Relaxed point defects in Cs2HgSiTe4 (I-42m)

Each is one defect in a periodic cell, named by the atoms that it adds and removes. Nearby atoms may have rearranged, and its site needn't be the most stable one. Unless it was free, the lattice is the bulk crystal's, which may come from another functional.

Te in place of one Hg atom (Cs12Hg5Si6Te25, charge +1, atomic moments summing to 0.6 μB), relaxed in r2SCAN+rVV10:
48
Lattice="-9.0189 -9.0189 0 -9.0189 9.0189 0 -4.5095 4.5095 -11.0639" pbc="T T T"
Si -9.031 0.019 -10.996
Cs -13.593 0.069 -11.039
Hg -13.465 4.439 -10.999
Cs -9.066 4.571 -11.032
Te -19.664 1.664 -9.721
Te -16.853 -1.182 -9.602
Te -10.475 1.457 -9.463
Te -16.684 7.677 -9.328
Te -12.242 -3.099 -8.937
Te -14.956 3.12 -8.908
Te -5.979 3.155 -8.911
Te -12.146 5.94 -8.918
Cs -13.473 0.041 -7.352
Cs -18.115 4.576 -7.376
Cs -13.57 9.084 -7.371
Hg -9.153 0.12 -7.297
Cs -9.082 4.469 -7.349
Si -13.581 4.564 -7.325
Si -4.611 4.557 -7.345
Hg -8.833 8.802 -7.286
Te -3.161 3.159 -5.778
Te -15.01 5.993 -5.77
Te -6.027 6.017 -5.783
Te -12.211 3.176 -5.705
Te -16.642 1.435 -5.34
Te -10.473 7.619 -5.321
Te -10.413 -1.427 -5.215
Te -7.589 1.381 -5.236
Hg -4.591 4.577 -3.77
Si -8.868 8.866 -3.802
Cs -13.429 0.227 -3.706
Cs -9.253 4.381 -3.718
Cs -9.076 -4.596 -3.634
Si -8.967 -0.046 -3.639
Cs -4.431 0.091 -3.622
Hg -13.678 4.655 -3.62
Te -7.272 7.213 -2.672
Te -7.558 -1.459 -2.031
Te -10.358 1.341 -2.033
Te -9.941 -8.059 -1.794
Te -12.164 -3.025 -1.721
Te -5.997 3.159 -1.701
Te -14.955 3.126 -1.524
Te -12.151 5.943 -1.536
Si -13.723 -4.298 -0.191
Te -17.145 -0.728 -0.139
Cs -13.3 0.109 -0.005
Cs -9.123 4.364 -0.001

Cs in place of one Te atom (Cs13Hg6Si6Te23, charge +1), relaxed in r2SCAN+rVV10:
48
Lattice="-9.0189 -9.0189 0 -9.0189 9.0189 0 -4.5095 4.5095 -11.0639" pbc="T T T"
Si -8.995 8.994 -11.056
Cs -9.039 4.482 -10.995
Cs -13.593 8.966 -10.991
Cs -11.714 -2.635 -9.754
Te -10.503 1.333 -9.537
Te -19.443 1.433 -9.514
Te -16.602 -1.387 -9.396
Te -16.749 7.543 -9.409
Te -14.916 3.127 -8.964
Te -12.082 5.894 -8.973
Te -5.721 3.154 -8.763
Hg -9.075 0.106 -7.353
Si -13.495 4.497 -7.374
Hg -9.104 9.068 -7.358
Cs -13.601 0.032 -7.325
Cs -18.175 4.328 -7.337
Cs -8.964 4.497 -7.329
Cs -13.438 9.001 -7.321
Si -13.132 -4.431 -7.17
Te -14.986 5.912 -5.869
Te -12.104 3.111 -5.735
Te -5.881 5.868 -5.729
Te -3.097 2.891 -5.458
Te -10.442 -1.444 -5.306
Te -16.607 1.404 -5.282
Te -7.6 1.375 -5.294
Te -10.372 7.589 -5.239
Hg -13.505 4.67 -3.763
Cs -8.962 -4.504 -3.697
Cs -13.572 -0.089 -3.701
Si -17.99 0.007 -3.675
Si -9.028 -0.026 -3.717
Cs -4.551 -0.097 -3.641
Hg -4.735 4.355 -3.642
Cs -8.883 4.559 -3.632
Te -10.435 1.454 -2.196
Te -1.452 1.436 -2.146
Te -7.651 -1.377 -2.048
Te -16.612 -1.315 -1.952
Te -12.188 -3.185 -1.684
Te -14.866 3.127 -1.729
Te -12.086 5.915 -1.579
Te -5.969 3.02 -1.447
Hg -0.705 -0.442 -0.2
Cs -9.194 -4.181 -0.096
Cs -13.164 -0.113 -0.088
Hg -9.06 0.167 -0.017
Si -13.517 4.478 -0.036

Cs in place of one Te atom (Cs13Hg6Si6Te23, charge +3), relaxed in r2SCAN+rVV10:
48
Lattice="-9.0189 -9.0189 0 -9.0189 9.0189 0 -4.5095 4.5095 -11.0639" pbc="T T T"
Cs -17.62 4.522 -11.056
Hg -13.52 4.613 -11.001
Cs -9.098 4.606 -11.013
Cs -13.464 8.829 -10.999
Si -8.901 0.04 -10.808
Cs -12.534 -3.333 -10.125
Te -19.372 1.475 -9.571
Te -16.517 -1.334 -9.473
Te -10.376 1.468 -9.366
Te -16.607 7.608 -9.224
Te -5.934 3.008 -8.922
Te -14.882 3.147 -8.867
Te -12.048 5.916 -8.908
Hg -18.03 0.1 -7.44
Cs -13.361 0.08 -7.339
Cs -18.125 4.501 -7.343
Cs -9.054 4.505 -7.321
Si -13.472 4.555 -7.314
Cs -13.378 8.991 -7.329
Hg -9.021 0.131 -7.208
Si -4.982 3.978 -6.911
Te -14.954 -3.036 -5.883
Te -14.99 5.968 -5.814
Te -3.159 3.034 -5.622
Te -12.107 3.176 -5.638
Te -16.506 1.477 -5.346
Te -10.269 7.655 -5.315
Te -10.363 -1.378 -5.177
Te -7.511 1.437 -5.208
Si -17.892 0.076 -3.764
Hg -13.932 4.326 -3.8
Cs -4.448 -0.122 -3.661
Cs -8.895 -4.468 -3.632
Hg -13.647 -4.265 -3.624
Si -8.932 0.041 -3.612
Cs -13.488 0.084 -3.628
Cs -8.944 4.563 -3.645
Te -10.37 -7.582 -2.174
Te -10.374 1.46 -2.088
Te -7.565 -1.352 -1.985
Te -16.568 -1.331 -2.026
Te -12.029 -3.038 -1.688
Te -5.815 3.143 -1.636
Te -12.122 5.798 -1.588
Te -14.796 3.196 -1.413
Hg -10.258 7.789 -1.076
Si -13.405 -4.458 -0.06
Cs -9.015 -4.09 -0.002

Cs in place of one Te atom (Cs13Hg6Si6Te23, charge +2, atomic moments summing to 0.5 μB), relaxed in r2SCAN+rVV10:
48
Lattice="-9.0189 -9.0189 0 -9.0189 9.0189 0 -4.5095 4.5095 -11.0639" pbc="T T T"
Cs -9.102 4.611 -11.03
Cs -13.475 8.826 -11.024
Si -8.909 0.057 -10.929
Cs -12.595 -3.512 -9.7
Te -19.368 1.484 -9.544
Te -16.542 -1.322 -9.428
Te -10.395 1.471 -9.447
Te -16.622 7.63 -9.306
Te -6.151 2.833 -8.975
Te -12.093 5.896 -8.966
Te -14.887 3.123 -8.927
Hg -18.037 0.135 -7.371
Cs -13.407 0.091 -7.352
Cs -18.036 4.498 -7.369
Cs -13.336 8.955 -7.355
Hg -8.914 0.272 -7.306
Si -13.486 4.532 -7.341
Cs -9.103 4.587 -7.34
Si -5.435 3.576 -6.657
Te -5.942 5.935 -5.901
Te -3.142 3.078 -5.774
Te -14.952 5.975 -5.823
Te -12.105 3.172 -5.663
Te -10.261 -1.285 -5.289
Te -16.513 1.487 -5.275
Te -7.385 1.582 -5.298
Te -10.273 7.695 -5.242
Hg -13.849 4.396 -3.758
Cs -8.998 -4.456 -3.685
Hg -13.53 -4.308 -3.706
Cs -13.472 0.001 -3.674
Cs -4.397 0.01 -3.657
Si -17.888 0.086 -3.653
Si -8.869 0.084 -3.659
Cs -8.89 4.622 -3.649
Te -10.347 1.485 -2.149
Te -10.319 -7.57 -2.049
Te -16.537 -1.334 -1.97
Te -7.53 -1.347 -2.038
Te -12.038 -3.048 -1.671
Te -5.805 3.174 -1.645
Te -12.088 5.865 -1.639
Te -14.842 3.158 -1.451
Hg -10.139 7.861 -0.727
Si -13.418 -4.46 -0.04
Cs -9.012 -4.192 -0.029
Cs -13.144 0.028 -0.038
Hg -9.037 0.072 -0.002

Cs in place of one Hg atom (Cs13Hg5Si6Te24, charge -1), relaxed in r2SCAN+rVV10:
48
Lattice="-9.0189 -9.0189 0 -9.0189 9.0189 0 -4.5095 4.5095 -11.0639" pbc="T T T"
Si -18.017 9.003 -11.06
Cs -13.566 9.026 -11.055
Cs -4.557 4.5 -11.018
Te -19.452 1.416 -9.554
Te -10.441 1.422 -9.531
Te -16.614 -1.417 -9.436
Te -16.648 7.625 -9.407
Te -14.919 3.087 -9.012
Te -12.108 5.901 -9.022
Te -11.965 -2.961 -8.448
Te -6.081 2.928 -8.411
Cs -13.578 0.048 -7.359
Hg -9.111 0.078 -7.353
Cs -18.033 4.354 -7.352
Si -13.509 4.495 -7.424
Cs -9.073 4.589 -7.35
Cs -13.35 9.009 -7.355
Hg -9.082 9.078 -7.416
Si -4.526 4.52 -7.183
Te -14.946 5.931 -5.888
Te -12.134 3.121 -5.765
Te -14.996 -3.036 -5.666
Te -12.126 -5.904 -5.597
Te -16.578 1.404 -5.408
Te -10.423 7.57 -5.397
Te -10.399 -1.428 -5.281
Te -7.594 1.385 -5.297
Si -18.017 -0.01 -3.831
Cs -8.9 -4.452 -3.729
Cs -4.565 -0.095 -3.713
Cs -13.481 0.035 -3.721
Si -8.988 -0.024 -3.684
Cs -9.035 4.449 -3.726
Hg -13.603 4.581 -3.73
Hg -4.585 4.576 -3.642
Te -10.558 -7.475 -2.625
Te -16.485 -1.534 -2.533
Te -10.43 1.417 -2.12
Te -7.608 -1.41 -1.998
Te -12.082 -3.115 -1.559
Te -14.905 3.097 -1.621
Te -5.907 3.064 -1.55
Te -12.114 5.892 -1.622
Cs -9.012 -4.611 -0.008
Si -13.494 -4.54 -0.01
Cs -13.534 0.032 -0.005
Cs -4.402 -0.013 -0.004
Hg -9.087 0.055 -0.016

Hg in place of one Te atom (Cs12Hg7Si6Te23, charge +2), relaxed in r2SCAN+rVV10:
48
Lattice="-9.0189 -9.0189 0 -9.0189 9.0189 0 -4.5095 4.5095 -11.0639" pbc="T T T"
Cs -9.126 4.612 -11.061
Hg -13.591 4.559 -10.981
Cs -13.475 8.82 -11.047
Si -8.945 0.009 -10.91
Te -19.421 1.481 -9.64
Te -16.592 -1.344 -9.524
Te -10.388 1.459 -9.416
Hg -12.262 -3.425 -9.266
Te -16.608 7.631 -9.275
Te -5.954 3.015 -9.045
Te -14.898 3.085 -8.865
Te -12.09 5.873 -8.891
Hg -18.081 0.106 -7.51
Cs -13.255 0.011 -7.411
Cs -9.056 4.443 -7.353
Cs -18.122 4.57 -7.38
Cs -13.48 8.974 -7.364
Hg -9.028 0.12 -7.253
Si -4.7 4.267 -7.25
Si -13.49 4.489 -7.28
Te -14.938 -3.003 -6.008
Te -3.167 3.083 -5.771
Te -14.952 5.906 -5.757
Te -12.107 3.126 -5.622
Te -16.554 1.425 -5.433
Te -10.337 7.636 -5.393
Te -10.361 -1.406 -5.193
Te -7.546 1.427 -5.188
Si -17.955 0.047 -3.834
Cs -8.8 -4.494 -3.678
Hg -13.635 -4.202 -3.727
Cs -4.478 -0.184 -3.67
Cs -13.517 0.116 -3.675
Cs -9.022 4.578 -3.654
Si -8.954 0.009 -3.603
Hg -13.598 4.561 -3.593
Te -10.436 -7.557 -2.286
Te -16.594 -1.314 -2.086
Te -10.39 1.444 -2.085
Te -7.6 -1.384 -1.962
Te -5.821 3.167 -1.759
Te -12.024 -3.04 -1.726
Te -12.068 5.907 -1.469
Te -14.87 3.115 -1.421
Hg -9.653 8.584 -0.408
Si -13.445 -4.455 -0.129
Cs -9.012 -4.374 -0.016
Cs -13.255 0.019 -0.011

Hg in place of one Te atom (Cs12Hg7Si6Te23, charge +1, atomic moments summing to 0.5 μB), relaxed in r2SCAN+rVV10:
48
Lattice="-9.0189 -9.0189 0 -9.0189 9.0189 0 -4.5095 4.5095 -11.0639" pbc="T T T"
Cs -9.003 4.549 -11.062
Si -8.988 -0.012 -10.992
Hg -13.613 4.581 -11.003
Cs -13.517 8.918 -11.049
Te -19.444 1.471 -9.604
Te -16.598 -1.364 -9.471
Te -10.425 1.429 -9.465
Hg -12.209 -3.168 -9.288
Te -16.645 7.626 -9.335
Te -5.792 3.119 -8.981
Te -14.924 3.091 -8.905
Te -12.086 5.877 -8.93
Hg -18.099 0.11 -7.472
Cs -13.356 -0.041 -7.418
Cs -8.968 4.437 -7.372
Cs -18.193 4.554 -7.408
Cs -13.489 9.015 -7.384
Hg -9.06 0.112 -7.301
Si -13.491 4.482 -7.326
Si -4.436 4.399 -7.232
Te -14.905 -3.072 -5.859
Te -14.962 5.901 -5.813
Te -12.105 3.117 -5.674
Te -3.092 3.007 -5.625
Te -16.581 1.422 -5.401
Te -10.363 7.614 -5.379
Te -10.392 -1.41 -5.231
Te -7.565 1.403 -5.225
Si -17.987 0.026 -3.809
Cs -8.844 -4.48 -3.7
Hg -13.587 -4.38 -3.679
Cs -4.514 -0.181 -3.67
Cs -13.543 0.057 -3.697
Cs -8.983 4.562 -3.681
Si -8.977 -0.006 -3.636
Hg -13.599 4.566 -3.637
Te -10.46 -7.556 -2.271
Te -16.62 -1.328 -2.102
Te -10.416 1.435 -2.113
Te -7.621 -1.379 -1.973
Te -12.058 -3.078 -1.655
Te -5.859 3.111 -1.642
Te -14.906 3.093 -1.52
Te -12.093 5.9 -1.524
Hg -0.408 -0.158 -0.241
Si -13.468 -4.487 -0.064
Cs -9.028 -4.447 -0.027
Cs -13.36 0.034 -0.031

Hg in place of one Cs atom (Cs11Hg7Si6Te24, charge +1), loosely relaxed in r2SCAN+rVV10:
48
Lattice="-9.0189 -9.0189 0 -9.0189 9.0189 0 -4.5095 4.5095 -11.0639" pbc="T T T"
Cs -8.948 4.382 -11.058
Hg -13.59 -4.321 -11.02
Si -17.717 -0.072 -10.835
Te -10.912 1.258 -9.838
Te -16.769 7.743 -9.627
Te -19.264 1.354 -9.434
Te -7.506 7.404 -9.263
Te -14.904 3.245 -9.022
Te -12.03 5.952 -9.016
Te -12.035 -3.184 -8.93
Te -5.862 3.05 -8.932
Cs -13.567 -0.034 -7.549
Si -13.445 -4.584 -7.369
Cs -9.073 4.306 -7.383
Si -13.467 4.567 -7.404
Cs -13.368 9.048 -7.379
Hg -8.763 -0.449 -7.274
Cs -18.035 4.39 -7.306
Hg -8.983 8.892 -7.273
Te -14.933 5.998 -5.907
Te -12.189 3.066 -5.796
Te -5.928 5.854 -5.85
Te -12.073 -5.935 -5.657
Te -7.648 1.385 -5.355
Te -10.448 -1.449 -5.299
Te -16.632 1.331 -5.223
Te -10.437 7.522 -5.215
Cs -13.562 -0.217 -3.752
Hg -4.891 4.198 -3.816
Hg -13.712 4.428 -3.789
Si -9.094 0.048 -3.743
Cs -4.534 -0.022 -3.702
Cs -8.914 4.497 -3.688
Si -9.028 8.95 -3.624
Cs -8.908 -4.511 -3.55
Te -10.581 1.491 -2.248
Te -7.656 -1.221 -2.09
Te -1.425 1.402 -2.109
Te -7.616 7.604 -1.987
Te -15.054 2.919 -1.752
Te -12.247 5.819 -1.711
Te -5.711 3.191 -1.427
Te -11.575 -3.282 -1.237
Si -4.774 -4.557 -0.239
Hg -8.983 -2.96 -0.021
Cs -13.497 -0.062 -0.041
Hg -9.165 0.553 -0.031
Cs -9.019 4.605 -0.003

Si in place of one Te atom (Cs12Hg6Si7Te23, charge -2), relaxed in r2SCAN+rVV10:
48
Lattice="-9.0189 -9.0189 0 -9.0189 9.0189 0 -4.5095 4.5095 -11.0639" pbc="T T T"
Cs -13.588 9.206 -11.054
Cs -8.761 4.485 -11.025
Si -8.995 8.988 -10.986
Hg -13.448 -3.634 -10.78
Te -10.43 1.423 -9.603
Te -19.445 1.486 -9.512
Te -16.619 7.632 -9.518
Te -16.632 -1.396 -9.311
Te -12.131 5.868 -9.089
Te -14.903 3.004 -9.002
Si -11.958 -3.474 -8.799
Te -6.053 2.964 -8.724
Si -13.495 4.456 -7.457
Cs -13.373 -0.265 -7.44
Hg -9.092 0.025 -7.45
Cs -18.016 4.411 -7.376
Si -4.464 4.463 -7.442
Cs -9.074 4.565 -7.355
Cs -13.354 9.051 -7.354
Hg -18.149 0.145 -7.321
Te -14.921 5.936 -5.936
Te -12.15 3.033 -5.805
Te -5.979 5.869 -5.753
Te -12.106 -5.888 -5.64
Te -7.611 1.378 -5.377
Te -10.406 -1.482 -5.348
Te -16.592 1.385 -5.246
Te -10.398 7.615 -5.215
Si -9.011 -0.027 -3.758
Hg -13.622 4.523 -3.791
Cs -9 -4.496 -3.71
Cs -13.561 -0.148 -3.731
Cs -4.559 0.036 -3.68
Cs -8.891 4.509 -3.669
Hg -4.61 4.5 -3.654
Si -17.962 -0.043 -3.601
Te -10.422 -7.566 -2.151
Te -10.479 1.424 -2.207
Te -7.63 -1.391 -2.058
Te -16.606 -1.421 -2.042
Te -14.952 3.09 -1.683
Te -12.128 5.883 -1.734
Te -12.127 -3.134 -1.538
Te -5.917 3.043 -1.467
Hg -9.211 0.036 -0.066
Si -13.514 4.493 -0.094
Cs -9.051 -4.498 -0.034
Cs -13.637 0.047 -0.013

Si in place of one Te atom (Cs12Hg6Si7Te23, charge -1, atomic moments summing to 0.3 μB), loosely relaxed in r2SCAN+rVV10:
48
Lattice="-9.0189 -9.0189 0 -9.0189 9.0189 0 -4.5095 4.5095 -11.0639" pbc="T T T"
Si -18.01 -0.018 -11.008
Cs -8.783 4.48 -11.038
Cs -13.574 9.156 -11.031
Hg -13.472 -3.73 -10.855
Te -10.422 1.425 -9.594
Te -19.429 1.424 -9.465
Te -16.628 7.623 -9.496
Te -16.61 -1.383 -9.364
Te -12.119 5.864 -9.079
Te -14.914 3.029 -9.008
Si -12.104 -3.382 -8.804
Te -6.033 2.909 -8.784
Cs -13.367 -0.167 -7.454
Si -13.499 4.463 -7.453
Hg -9.064 0.056 -7.444
Si -4.537 4.406 -7.427
Cs -18.048 4.455 -7.392
Cs -13.343 9.004 -7.366
Hg -18.097 0.065 -7.31
Cs -9.077 4.562 -7.335
Te -14.927 5.92 -5.913
Te -12.152 3.05 -5.795
Te -5.927 5.879 -5.793
Te -3.109 3.097 -5.656
Te -7.615 1.384 -5.356
Te -10.402 -1.436 -5.332
Te -16.592 1.387 -5.256
Te -10.389 7.599 -5.213
Hg -13.619 4.518 -3.772
Cs -8.982 -4.483 -3.711
Cs -13.56 -0.127 -3.717
Si -9.007 -0.015 -3.74
Cs -4.556 0.007 -3.665
Cs -8.856 4.523 -3.664
Hg -4.592 4.508 -3.653
Si -17.984 -0.018 -3.618
Te -10.447 -7.55 -2.178
Te -10.468 1.434 -2.21
Te -7.629 -1.374 -2.057
Te -16.652 -1.355 -1.979
Te -14.95 3.076 -1.661
Te -12.132 5.871 -1.715
Te -12.128 -3.124 -1.559
Te -5.909 3.061 -1.485
Hg -9.185 0.059 -0.062
Si -13.517 4.482 -0.081
Cs -9.035 -4.537 -0.044
Cs -13.582 0.029 -0.006

Si in place of one Hg atom (Cs12Hg5Si7Te24, charge +2), relaxed in r2SCAN+rVV10:
48
Lattice="-9.0189 -9.0189 0 -9.0189 9.0189 0 -4.5095 4.5095 -11.0639" pbc="T T T"
Cs -13.623 0.231 -11.036
Cs -17.719 4.474 -11.039
Cs -9.234 4.597 -11.035
Cs -13.496 8.715 -11.044
Si -8.997 -0.023 -10.929
Hg -13.557 4.533 -10.938
Te -10.454 10.451 -9.637
Te -12.193 -3.183 -9.459
Te -5.83 3.176 -9.459
Te -7.663 7.657 -9.53
Te -10.429 1.404 -9.401
Te -16.641 7.624 -9.286
Te -14.922 3.103 -8.807
Te -12.119 5.895 -8.81
Si -4.513 4.515 -7.63
Hg -9.086 9.083 -7.46
Cs -13.343 0.014 -7.374
Cs -9.044 4.329 -7.377
Cs -18.076 4.613 -7.381
Cs -13.61 9.05 -7.377
Hg -9.08 0.055 -7.242
Si -13.519 4.498 -7.214
Te -5.962 5.957 -6.152
Te -3.15 3.15 -6.016
Te -14.951 5.943 -5.693
Te -12.14 3.117 -5.572
Te -16.625 1.362 -5.282
Te -10.382 7.607 -5.276
Te -10.415 -1.436 -5.171
Te -7.577 1.386 -5.178
Hg -4.633 4.622 -3.94
Si -17.973 -0.063 -3.703
Cs -8.924 -4.555 -3.64
Cs -4.469 -0.077 -3.642
Si -8.992 -0.025 -3.602
Cs -13.557 0.051 -3.641
Cs -9.053 4.536 -3.636
Hg -13.607 4.589 -3.548
Te -7.613 -1.404 -1.969
Te -10.409 1.387 -2.049
Te -10.279 -7.751 -1.883
Te -12.151 -3.129 -1.829
Te -5.892 3.131 -1.819
Te -7.62 7.62 -1.792
Te -12.1 5.898 -1.454
Te -14.922 3.083 -1.449
Si -13.537 -4.498 -0.168
Si -17.994 -0.039 -0.12

Si in place of one Hg atom (Cs12Hg5Si7Te24, charge +1, atomic moments summing to 0.5 μB), loosely relaxed in r2SCAN+rVV10:
48
Lattice="-9.0189 -9.0189 0 -9.0189 9.0189 0 -4.5095 4.5095 -11.0639" pbc="T T T"
Cs -13.592 0.133 -11.051
Cs -17.814 4.486 -11.057
Cs -9.133 4.56 -11.057
Si -9.001 -0.019 -10.986
Hg -13.565 4.551 -10.983
Cs -13.514 8.808 -11.049
Te -10.438 10.438 -9.577
Te -7.64 7.639 -9.467
Te -10.437 1.412 -9.45
Te -12.159 -3.148 -9.276
Te -5.858 3.153 -9.28
Te -16.646 7.626 -9.34
Te -14.911 3.096 -8.865
Te -12.11 5.899 -8.864
Si -13.517 -4.509 -7.55
Cs -13.382 -0.002 -7.387
Cs -9.016 4.371 -7.379
Cs -18.089 4.555 -7.38
Cs -13.566 9.061 -7.386
Hg -9.093 9.088 -7.426
Hg -9.089 0.064 -7.292
Si -13.51 4.496 -7.265
Te -5.943 5.941 -6.022
Te -12.156 -5.878 -5.908
Te -14.951 5.933 -5.738
Te -12.134 3.113 -5.629
Te -16.631 1.368 -5.274
Te -10.387 7.608 -5.275
Te -10.409 -1.435 -5.217
Te -7.584 1.387 -5.223
Hg -4.614 4.605 -3.847
Cs -8.973 -4.549 -3.67
Cs -13.563 -0.02 -3.662
Cs -4.481 -0.034 -3.662
Cs -8.99 4.534 -3.667
Si -8.989 8.986 -3.675
Si -8.996 -0.021 -3.635
Hg -13.606 4.58 -3.593
Te -10.423 1.399 -2.089
Te -10.362 -7.672 -1.966
Te -7.619 -1.402 -2.006
Te -16.644 -1.392 -1.906
Te -12.129 -3.14 -1.73
Te -5.879 3.106 -1.725
Te -14.928 3.087 -1.513
Te -12.108 5.903 -1.517
Si -18.017 -0.009 -0.084
Si -4.498 4.499 -0.09
